Relaxed structures from a DFT study of a free-standing (010) film of 6 cation layers cut from polar orthorhombic (Pca21) ZrO2; polar axis c, with 1 × (O replaced by NH) on each face per 27 Å² cell

They can include metastable forms, forms that only their symmetry keeps from distorting, and reference structures, such as a clean host or a free molecule. Many lattices were held, and may come from another functional. Learned potentials proposed many of the starting structures, and made any amorphous part.

A film (2 H, 2 N, 22 O and 12 Zr atoms), relaxed in r2SCAN+rVV10:
38
Lattice="5.0847 0 0 0 5.2732 0 0 0 31.1" pbc="T T F"
H 4.936 3.631 6.983
N 4.968 3.661 8.004
O 2.398 1.088 8.242
Zr 1.135 5.027 9.064
Zr 3.692 2.369 9.211
O 4.939 0.938 10.092
O 2.48 3.888 10.1
O 4.95 3.543 10.555
O 2.513 1.273 10.872
Zr 3.796 5.047 11.637
Zr 1.319 2.71 11.706
O 0.561 4.654 12.628
O 3.023 3.4 12.692
O 0.473 1.924 13.329
O 3.113 0.695 13.41
Zr 1.252 0.139 14.353
Zr 3.774 2.451 14.387
O 5.068 3.853 15.359
O 2.51 4.038 15.356
O 5.068 1.216 15.741
O 2.51 1.402 15.744
Zr 1.252 2.776 16.747
Zr 3.774 5.088 16.713
O 3.114 3.332 17.69
O 0.473 4.561 17.771
O 3.023 0.763 18.408
O 0.561 2.017 18.472
Zr 1.319 0.073 19.394
Zr 3.796 2.411 19.463
O 2.514 3.91 20.227
O 4.95 0.907 20.545
O 2.48 1.251 21
O 4.94 3.575 21.008
Zr 3.692 5.006 21.888
Zr 1.135 2.391 22.036
O 2.398 3.725 22.857
N 4.968 1.025 23.096
H 4.935 0.995 24.117

A film (2 H, 2 N, 22 O and 12 Zr atoms), relaxed in r2SCAN+rVV10:
38
Lattice="5.0847 0 0 0 5.2732 0 0 0 30.8" pbc="T T F"
H 4.154 0.578 7.02
N 4.506 0.745 7.957
O 2.003 1.856 8.053
Zr 1.159 0.328 9.027
Zr 3.664 2.314 9.064
O 4.993 3.833 9.921
O 2.442 4.073 9.882
O 5.056 1.308 10.415
O 2.51 1.323 10.492
Zr 1.199 2.86 11.325
Zr 3.75 5.054 11.321
O 3.087 3.327 12.298
O 0.548 4.599 12.301
O 3.128 0.674 13.074
O 0.565 1.97 13.061
Zr 1.238 0.182 14.032
Zr 3.784 2.464 14.036
O 5.055 3.879 15.024
O 2.503 4.044 14.996
O 5.058 1.233 15.423
O 2.507 1.405 15.401
Zr 1.246 2.791 16.402
Zr 3.762 5.093 16.373
O 3.105 3.341 17.344
O 0.467 4.571 17.433
O 3.019 0.775 18.07
O 0.559 2.03 18.132
Zr 1.315 0.086 19.054
Zr 3.795 2.422 19.122
O 2.516 3.924 19.882
O 4.947 0.92 20.208
O 2.476 1.261 20.662
O 4.938 3.586 20.669
Zr 3.684 5.011 21.548
Zr 1.125 2.393 21.699
O 2.39 3.733 22.515
N 4.957 1.033 22.759
H 4.923 1.005 23.78

A film (2 H, 2 N, 22 O and 12 Zr atoms), relaxed in r2SCAN+rVV10:
38
Lattice="5.0847 0 0 0 5.2732 0 0 0 31" pbc="T T F"
H 2.289 1.149 6.985
N 2.288 1.052 8.005
O 4.851 3.585 7.968
Zr 0.994 4.847 8.899
Zr 3.663 2.315 9.103
O 4.9 0.833 9.928
O 2.453 3.879 9.978
O 4.929 3.463 10.504
O 2.535 1.301 10.722
Zr 3.788 5.041 11.514
Zr 1.347 2.703 11.62
O 0.557 4.683 12.507
O 3.017 3.424 12.607
O 0.474 1.941 13.241
O 3.095 0.723 13.274
Zr 1.253 0.143 14.242
Zr 3.776 2.455 14.287
O 5.07 3.858 15.255
O 2.513 4.047 15.254
O 5.068 1.216 15.638
O 2.512 1.404 15.635
Zr 1.253 2.778 16.64
Zr 3.775 5.09 16.613
O 3.113 3.331 17.586
O 0.472 4.559 17.672
O 3.023 0.764 18.306
O 0.56 2.015 18.365
Zr 1.32 0.075 19.293
Zr 3.798 2.413 19.36
O 2.515 3.911 20.125
O 4.952 0.911 20.443
O 2.481 1.252 20.898
O 4.941 3.578 20.905
Zr 3.692 5.007 21.787
Zr 1.136 2.392 21.933
O 2.399 3.726 22.755
N 4.968 1.026 22.994
H 4.936 0.996 24.015
